Relaxed structures: Cr5Ga2C3

Hydrostatic pressure was applied to Cr5Ga2C3. The atoms and the lattice relaxed at each pressure.

Cr5Ga2C3 (R-3m), at 4 GPa, relaxed in r2SCAN (VASP):
{"group": "R-3m", "cell": {"a": 2.851, "c": 43.915}, "sites": [["C", "3b", 0, 0, 0.5], ["C", "6c", 0, 0, 0.3609], ["Cr", "3a", 0, 0, 0], ["Cr", "6c", 0, 0, 0.1907], ["Cr", "6c", 0, 0, 0.2831], ["Ga", "6c", 0, 0, 0.0969]]}

Cr5Ga2C3 (R-3m), at 4 GPa, relaxed in PBEsol (VASP):
{"group": "R-3m", "cell": {"a": 2.827, "c": 43.775}, "sites": [["C", "3b", 0, 0, 0.5], ["C", "6c", 0, 0, 0.3607], ["Cr", "3a", 0, 0, 0], ["Cr", "6c", 0, 0, 0.1906], ["Cr", "6c", 0, 0, 0.2833], ["Ga", "6c", 0, 0, 0.0968]]}

Cr5Ga2C3 (R-3m), at 8 GPa, relaxed in r2SCAN (VASP):
{"group": "R-3m", "cell": {"a": 2.834, "c": 43.73}, "sites": [["C", "3b", 0, 0, 0.5], ["C", "6c", 0, 0, 0.3609], ["Cr", "3a", 0, 0, 0], ["Cr", "6c", 0, 0, 0.1908], ["Cr", "6c", 0, 0, 0.2829], ["Ga", "6c", 0, 0, 0.0969]]}

Cr5Ga2C3 (R-3m), at 8 GPa, relaxed in PBEsol (VASP):
{"group": "R-3m", "cell": {"a": 2.809, "c": 43.603}, "sites": [["C", "3b", 0, 0, 0.5], ["C", "6c", 0, 0, 0.3607], ["Cr", "3a", 0, 0, 0], ["Cr", "6c", 0, 0, 0.1908], ["Cr", "6c", 0, 0, 0.283], ["Ga", "6c", 0, 0, 0.0968]]}

Cr5Ga2C3 (R-3m), at 12 GPa, relaxed in r2SCAN (VASP):
{"group": "R-3m", "cell": {"a": 2.818, "c": 43.564}, "sites": [["C", "3b", 0, 0, 0.5], ["C", "6c", 0, 0, 0.361], ["Cr", "3a", 0, 0, 0], ["Cr", "6c", 0, 0, 0.191], ["Cr", "6c", 0, 0, 0.2826], ["Ga", "6c", 0, 0, 0.097]]}

Cr5Ga2C3 (R-3m), at 12 GPa, relaxed in PBEsol (VASP):
{"group": "R-3m", "cell": {"a": 2.793, "c": 43.448}, "sites": [["C", "3b", 0, 0, 0.5], ["C", "6c", 0, 0, 0.3608], ["Cr", "3a", 0, 0, 0], ["Cr", "6c", 0, 0, 0.1909], ["Cr", "6c", 0, 0, 0.2827], ["Ga", "6c", 0, 0, 0.0969]]}
